Relaxed structures from a DFT study of the aqueous equilibrium [Ce(SO4)2(H2O)5] ⇌ [Ce(SO4)2(OH)(H2O)3]⁻ + H2O + H⁺; ligand, in any protonation state: sulfate

They can include metastable forms and fragments. Learned potentials proposed many of the starting structures.

A dissolved species (1 Ce, 12 H, 14 O and 2 S atoms, singlet), relaxed in B3LYP-D4 in a continuum of water:
29
pbc="F F F"
Ce 0.282 -0.139 0.034
O -0.253 -2.292 -0.959
S 0.521 -3.197 -0.019
O 1.43 -4.068 -0.735
O 1.283 -2.143 0.784
O -0.407 -3.899 0.866
O -1.077 1.439 0.809
S -2.046 2.585 0.423
O -1.223 3.576 -0.299
O -3.054 1.975 -0.466
O -2.62 3.114 1.649
O -1.432 -1.286 1.503
O 1.561 -0.607 -2.095
O 0.957 0.315 2.411
O 2.71 0.455 0.338
O -1.607 -0.017 -1.522
O 0.705 1.967 -1.257
H -2.339 -1.035 1.267
H -1.406 -2.264 1.482
H 1.096 -1.254 -2.65
H 1.733 0.161 -2.663
H 0.188 0.387 3.001
H 1.522 -0.372 2.802
H 3.233 0.565 -0.473
H 2.869 1.255 0.867
H -2.304 0.638 -1.252
H -2.047 -0.867 -1.679
H 1.614 2.299 -1.192
H 0.109 2.709 -0.978

A dissolved species (1 Ce, 10 H, 13 O and 2 S atoms, singlet), relaxed in B3LYP-D4 in a continuum of water:
26
pbc="F F F"
Ce -0.084 -0.082 -0.069
O 0.925 0.083 2.081
S -0.288 0.489 2.905
O -1.376 0.346 1.841
O -0.512 -0.413 4.014
O -0.173 1.895 3.286
O -0.14 -2.273 0.88
S -1.216 -2.904 0.01
O -1.678 -1.661 -0.754
O -0.607 -3.843 -0.928
O -2.29 -3.463 0.803
O 0.11 2.408 0.436
O 1.077 -1.625 -1.706
O 2.367 0.399 -0.175
O 0.288 1.06 -2.273
O -2.197 1.035 -0.801
H 0.068 2.618 1.391
H 0.953 2.775 0.124
H 2.027 -1.701 -1.517
H 0.731 -2.541 -1.707
H 2.692 0.918 -0.928
H 2.687 0.85 0.624
H 1.138 0.9 -2.713
H 0.16 2.023 -2.275
H -2.111 1.997 -0.901
H -2.552 0.711 -1.645

A dissolved species (1 Ce, 14 H, 15 O and 2 S atoms, singlet), relaxed in B3LYP-D4 in a continuum of water:
32
pbc="F F F"
Ce 0.162 -0.16 -0.007
O -0.972 -2.147 -0.713
S -0.067 -3.219 -0.124
O 0.374 -4.157 -1.136
O 1.079 -2.34 0.36
O -0.721 -3.841 1.025
O -1.773 0.921 0.285
S -2.478 2.241 -0.11
O -1.468 3.3 0.121
O -2.8 2.117 -1.541
O -3.653 2.389 0.734
O -1.103 -1.113 1.996
O 1.437 -0.8 -2.122
O 1.701 -0.54 2.229
O 2.602 0.537 -0.019
O -1.134 0.039 -2.257
O 0.575 2.006 -1.287
O 0.404 1.784 1.641
H -2.027 -0.822 1.932
H -1.137 -2.09 2.022
H 1.925 -1.639 -2.138
H 0.84 -0.816 -2.888
H 1.292 -0.149 3.017
H 1.681 -1.5 2.368
H 2.937 0.212 0.836
H 3.143 0.123 -0.71
H -1.787 0.775 -2.194
H -1.661 -0.774 -2.314
H 1.482 2.28 -1.072
H -0.004 2.723 -0.945
H 1.306 2.14 1.691
H -0.156 2.523 1.323

A dissolved species (1 Ce, 8 H, 12 O and 2 S atoms, singlet), relaxed in B3LYP-D4 in a continuum of water:
23
pbc="F F F"
Ce 0.019 -0.079 0.027
O -0.369 2.829 -2.807
S 0.26 1.569 -2.483
O -0.781 0.526 -2.056
O 1.093 1.01 -3.54
O 1.059 1.654 -1.187
O -1.194 1.778 0.756
S -2.553 1.134 1.037
O -2.281 -0.258 0.469
O -3.612 1.806 0.319
O -2.758 1.036 2.477
O 1.409 -1.299 -1.67
O -0.2 -0.39 2.507
O -0.532 -2.466 0.156
O 2.291 0.015 0.982
H 3.023 0.083 0.346
H 2.283 -1.557 -1.332
H -0.993 -2.768 0.958
H -1.015 -0.011 2.894
H 0.533 -0.026 3.032
H 2.543 -0.682 1.612
H 0.197 -3.092 0.006
H 1.576 -0.812 -2.501

A dissolved species (1 Ce, 14 H, 15 O and 2 S atoms, singlet), relaxed in B3LYP-D4 in a continuum of water:
32
pbc="F F F"
Ce 0.046 -0.039 -0.032
O -1.886 0.062 1.096
S -3.111 0.999 1.229
O -3.919 0.524 2.341
O -3.808 0.933 -0.067
O -2.546 2.347 1.47
O 1.537 -1.459 -0.906
S 2.3 -2.786 -0.669
O 1.267 -3.838 -0.611
O 3.231 -2.967 -1.773
O 2.983 -2.635 0.632
O -1.856 -0.206 -1.66
O 0.693 0.641 -2.411
O -0.694 2.328 -0.605
O 2.227 1.257 0.093
O 0.193 1.537 1.99
O -0.855 -2.342 0.105
O 1.219 -1.051 1.867
H -2.671 0.193 -1.269
H -1.669 0.288 -2.474
H 0.963 1.567 -2.523
H 1.467 0.111 -2.667
H -1.379 2.634 0.033
H -1.097 2.413 -1.483
H 2.928 0.789 -0.39
H 2.171 2.134 -0.32
H -0.656 2.005 2.123
H 0.871 2.228 1.921
H -0.193 -3.053 -0.093
H -1.291 -2.577 0.939
H 1.981 -1.633 1.6
H 1.55 -0.409 2.513

A dissolved species (1 Ce, 12 H, 14 O and 2 S atoms, singlet), relaxed in B3LYP-D4 in a continuum of water:
29
pbc="F F F"
Ce -0.095 0.071 0.105
O -0.193 0.117 -2.1
S -1.178 0.213 -3.299
O -0.385 0.235 -4.517
O -2.046 -0.975 -3.196
O -1.943 1.458 -3.089
O 2.073 -0.237 -0.198
S 3.379 -0.646 0.539
O 4.473 -0.544 -0.414
O 3.15 -2.025 1.01
O 3.514 0.295 1.668
O 0.752 2.387 -0.232
O -1.925 -1.485 -0.555
O 0.461 -2.148 0.998
O 0.932 0.725 2.253
O -1.958 1.605 -0.407
O -1.731 -0.183 1.983
H 1.638 2.547 0.132
H 0.186 3.094 0.122
H -2.078 -1.469 -1.536
H -1.755 -2.41 -0.316
H 0.031 -2.407 1.829
H 1.438 -2.277 1.118
H 1.924 0.667 2.201
H 0.672 0.186 3.018
H -2.812 1.327 -0.039
H -2.089 1.699 -1.389
H -1.796 0.55 2.619
H -2.64 -0.368 1.694

A dissolved species (1 Ce, 12 H, 14 O and 2 S atoms, singlet), relaxed in B3LYP-D4 in a continuum of water:
29
pbc="F F F"
Ce -0.043 -0.063 -0.244
O -1.483 -0.369 1.406
S -2.17 -1.459 2.278
O -1.072 -2.17 2.959
O -2.877 -2.341 1.331
O -3.068 -0.782 3.199
O 1.756 0.95 0.544
S 2.57 2.271 0.476
O 1.64 3.331 0.91
O 2.949 2.433 -0.941
O 3.718 2.128 1.356
O 0.847 1.254 -2.138
O -1.277 -2.134 -0.821
O -2.028 0.46 -1.643
O 1.568 -1.418 -1.572
O -0.743 2.246 0.274
O 0.962 -1.78 1.235
H -2.07 1.34 -2.052
H 1.666 1.755 -1.882
H 0.02 2.796 0.593
H -1.949 -2.367 -0.127
H 1.575 -2.376 -1.408
H 0.358 -2.013 1.987
H 0.221 1.91 -2.486
H -1.432 2.298 0.956
H 1.516 -1.308 -2.536
H 1.804 -1.499 1.628
H -0.715 -2.917 -0.935
H -2.24 -0.177 -2.345

A dissolved species (1 Ce, 10 H, 13 O and 2 S atoms, singlet), relaxed in B3LYP-D4 in a continuum of water:
26
pbc="F F F"
Ce -0.003 0.03 0.039
O 0.285 -1.898 1.341
S 1.524 -2.517 0.694
O 1.899 -1.392 -0.256
O 1.128 -3.696 -0.072
O 2.56 -2.763 1.674
O -0.541 0.84 2.216
S 0.799 1.451 2.603
O 1.642 0.973 1.421
O 0.704 2.908 2.567
O 1.292 0.915 3.853
O -1.539 0.826 -1.82
O -0.181 2.543 -0.161
O 1.503 0.777 -1.788
O -0.757 -1.934 -1.379
O -2.337 -0.523 0.694
H -1.087 1.023 -2.657
H -2.846 0.181 1.131
H 0.038 3.042 0.653
H -0.268 -2.765 -1.206
H 1.883 0.091 -2.361
H -1.071 2.827 -0.426
H -2.91 -0.878 -0.006
H 1.21 1.495 -2.372
H -2.257 0.212 -2.048
H -0.671 -1.766 -2.332

A dissolved species (1 Ce, 8 H, 12 O and 2 S atoms, singlet), relaxed in B3LYP-D4 in a continuum of water:
23
pbc="F F F"
Ce -0.07 -0.023 0.009
O -2.132 0.624 -0.907
S -1.669 1.719 -1.872
O -0.161 1.654 -1.587
O -2.203 3.008 -1.481
O -1.943 1.343 -3.244
O 2.07 -0.435 -0.854
S 2.918 0.456 0.056
O 1.8 1.199 0.78
O 3.646 -0.38 1.005
O 3.748 1.357 -0.712
O -1.772 -1.449 1.084
O -0.303 -1.544 -1.89
O 1.06 -1.587 1.597
O -0.823 1.659 1.604
H -2.651 -1.474 0.67
H -1.538 -2.372 1.282
H -1.14 -2.025 -1.996
H 0.409 -2.187 -2.043
H 0.694 -1.603 2.498
H 2.024 -1.451 1.696
H -0.241 1.914 2.34
H -1.723 1.596 1.965

A dissolved species (1 Ce, 10 H, 13 O and 2 S atoms, singlet), relaxed in B3LYP-D4 in a continuum of water:
26
pbc="F F F"
Ce -0.812 -0.073 -0.185
O 1.04 1.422 0.14
S 2.453 1.55 0.599
O 3.328 1.417 -0.698
O 2.743 2.866 1.112
O 2.786 0.445 1.492
O 0.259 -0.11 -2.355
S 1.297 -1.186 -2.123
O 0.954 -1.609 -0.707
O 2.652 -0.604 -2.153
O 1.16 -2.283 -3.06
O -1.563 -2.383 0.494
O -1.382 2.224 -0.995
O -2.579 -0.419 -1.209
O 0.292 -0.562 2.034
O -2.304 0.737 1.642
H 3.068 0.603 -1.255
H -2.422 -2.433 0.944
H -0.956 -2.934 1.014
H -2.322 2.468 -0.995
H -0.911 2.955 -0.563
H -2.898 -1.259 -1.58
H 0.217 -1.47 2.367
H 1.255 -0.357 2.002
H -2.1 0.395 2.528
H -3.257 0.6 1.512

A dissolved species with 12 outer waters (1 Ce, 36 H, 26 O and 2 S atoms, singlet), relaxed in B3LYP-D4 in a continuum of water:
65
pbc="F F F"
Ce -0.538 -0.823 0.378
O 0.842 -2.827 0.556
S 0.388 -3.359 1.905
O 1.534 -3.452 2.812
O -0.547 -2.251 2.334
O -0.328 -4.614 1.752
O -2.473 0.041 1.119
S -3.627 0.989 0.748
O -2.982 2.287 0.407
O -4.282 0.419 -0.439
O -4.509 1.104 1.897
O -2.074 -2.744 0.02
O 0.537 -1.48 -1.784
O 0.074 0.362 2.445
O 1.939 0.029 0.274
O -1.98 -0.525 -1.551
O -0.442 1.595 -0.249
H -1.984 -3.153 -0.891
H -2.003 -3.489 0.639
H 0.533 -0.799 -2.475
H 1.477 -1.753 -1.671
H 0.386 1.29 2.33
H 0.72 -0.093 3.054
H 2.465 -0.597 -0.288
H 2.006 0.889 -0.171
H -2.898 -0.221 -1.368
H -1.709 -0.181 -2.449
H 0.11 2.119 0.392
H -1.355 1.953 -0.11
O -1.65 4.296 1.875
H -2.189 3.562 1.513
H -1.639 4.954 1.138
O -1.704 -3.956 -2.326
H -1.641 -3.306 -3.042
H -0.772 -4.244 -2.157
O 0.661 2.94 1.776
H 1.463 3.483 1.797
H -0.12 3.552 1.885
O -0.298 2.682 -2.783
H 0.501 3.188 -2.995
H -0.154 2.302 -1.885
O -1.727 5.955 -0.351
H -0.845 6.178 -0.685
H -2.066 5.259 -0.97
O 3.987 -2.804 1.373
H 3.2 -3.129 1.854
H 4.118 -1.9 1.733
O -1.285 0.433 -3.93
H -0.824 1.268 -3.671
H -0.633 -0.087 -4.424
O 3.868 -0.149 2.288
H 4.514 0.572 2.326
H 3.219 0.096 1.59
O 0.822 -4.696 -1.545
H 0.917 -4.032 -0.829
H 1.532 -4.487 -2.171
O 1.87 -0.884 4.036
H 2.68 -0.579 3.567
H 1.782 -1.819 3.761
O 3.175 -1.949 -1.095
H 3.499 -2.372 -0.256
H 3.961 -1.75 -1.624
O -2.7 3.898 -1.907
H -2.918 3.281 -1.18
H -1.884 3.525 -2.304

A dissolved species with 12 outer waters (1 Ce, 36 H, 26 O and 2 S atoms, singlet), relaxed in B3LYP-D4 in a continuum of water:
65
pbc="F F F"
Ce -0.603 -0.511 -0.253
O -1.018 -2.714 -1.273
S -0.196 -3.593 -0.37
O 0.732 -4.425 -1.138
O 0.565 -2.54 0.424
O -1.052 -4.372 0.516
O -1.953 0.998 0.697
S -3 2.096 0.428
O -2.262 3.199 -0.229
O -4.007 1.525 -0.475
O -3.56 2.503 1.714
O -2.304 -1.811 1.09
O 0.646 -0.792 -2.428
O 0.165 -0.314 2.085
O 1.705 0.509 -0.085
O -2.629 -0.548 -1.559
O -0.601 1.612 -1.678
H -2.34 -1.535 2.038
H -2.179 -2.779 1.102
H 1.327 -1.527 -2.49
H 1.11 0.003 -2.736
H 0.249 0.633 2.394
H 1.014 -0.763 2.357
H 1.928 1.158 -0.806
H 1.849 0.985 0.748
H -3.242 0.208 -1.41
H -2.439 -0.65 -2.535
H 0.309 1.966 -1.85
H -1.097 2.338 -1.228
O 3.249 -1.842 0.198
H 2.394 -2.317 0.263
H 2.944 -0.933 0
O -1.695 1.854 -4.265
H -1.3 1.83 -3.365
H -1.021 2.268 -4.824
O 1.959 2.378 -1.955
H 2.1 3.258 -1.502
H 2.486 2.373 -2.767
O 2.479 -2.714 -2.507
H 1.963 -3.463 -2.139
H 3.041 -2.436 -1.756
O 2.462 -1.461 2.889
H 2.961 -1.588 2.053
H 2.992 -0.842 3.414
O -1.733 -0.896 -4.053
H -1.734 0.049 -4.332
H -0.846 -1.014 -3.655
O 0.253 2.201 2.992
H -0.623 2.163 3.469
H 0.923 2.349 3.677
O 2.083 4.648 -0.58
H 2.88 4.753 -0.038
H 1.343 4.492 0.068
O 0.006 4.216 1.095
H 0.15 3.519 1.777
H -0.792 3.916 0.611
O 1.84 -6.774 -0.014
H 2.801 -6.661 -0.063
H 1.477 -5.95 -0.4
O -2.196 1.89 4.06
H -2.219 0.908 4.049
H -2.72 2.146 3.27
O -2.003 -0.882 3.645
H -1.096 -0.768 3.276
H -1.924 -1.532 4.36

A dissolved species with 12 outer waters (1 Ce, 34 H, 25 O and 2 S atoms, singlet), relaxed in B3LYP-D4 in a continuum of water:
62
pbc="F F F"
Ce -1.259 -0.82 0.516
O -1.963 -0.941 2.818
S -3.45 -0.726 2.634
O -3.517 -0.577 1.115
O -4.222 -1.876 3.067
O -3.863 0.517 3.283
O -1.76 -3.099 1.034
S -2.208 -3.626 -0.317
O -2.208 -2.326 -1.119
O -1.187 -4.523 -0.858
O -3.534 -4.206 -0.254
O -1.526 1.511 1.234
O 0.628 -2.369 -0.303
O 0.632 -0.608 2.031
O 0.385 0.607 -0.706
O -2.249 0.448 -1.434
H -2.261 2.009 0.795
H -0.714 2.059 1.179
H 1.143 -1.972 -1.047
H 0.314 -3.242 -0.614
H 1.491 -0.55 1.584
H 0.612 0.132 2.702
H 1.12 0.116 -1.168
H 0.793 1.288 -0.134
H -1.471 0.966 -1.705
H -2.571 0.009 -2.272
O 4.156 -0.833 -0.05
H 5.081 -1.075 -0.208
H 3.78 -1.545 0.529
O 2.876 -2.798 1.328
H 2.663 -2.582 2.248
H 2.023 -2.716 0.846
O 2.189 -0.913 -1.944
H 3.005 -0.884 -1.388
H 2.403 -0.446 -2.792
O 0.61 1.468 3.694
H -0.303 1.675 4.037
H 1.195 1.441 4.466
O -0.59 -2.077 -3.424
H 0.213 -1.581 -3.198
H -1.024 -2.247 -2.563
O -2.912 -0.636 -3.789
H -2.048 -1.102 -3.888
H -2.921 0.043 -4.48
O -1.88 2.005 4.581
H -2.113 2.938 4.457
H -2.57 1.504 4.089
O 3.612 1.899 0.109
H 3.765 0.928 0.128
H 2.778 2.051 0.6
O 2.822 0.616 -4.085
H 2.856 1.442 -3.535
H 2.1 0.757 -4.716
O 2.975 2.767 -2.409
H 2.105 3.18 -2.308
H 3.204 2.434 -1.503
O -3.612 2.515 -0.149
H -3.344 1.832 -0.801
H -3.485 3.362 -0.602
O 1.073 2.553 1.243
H 1.04 2.303 2.199
H 1.123 3.521 1.215
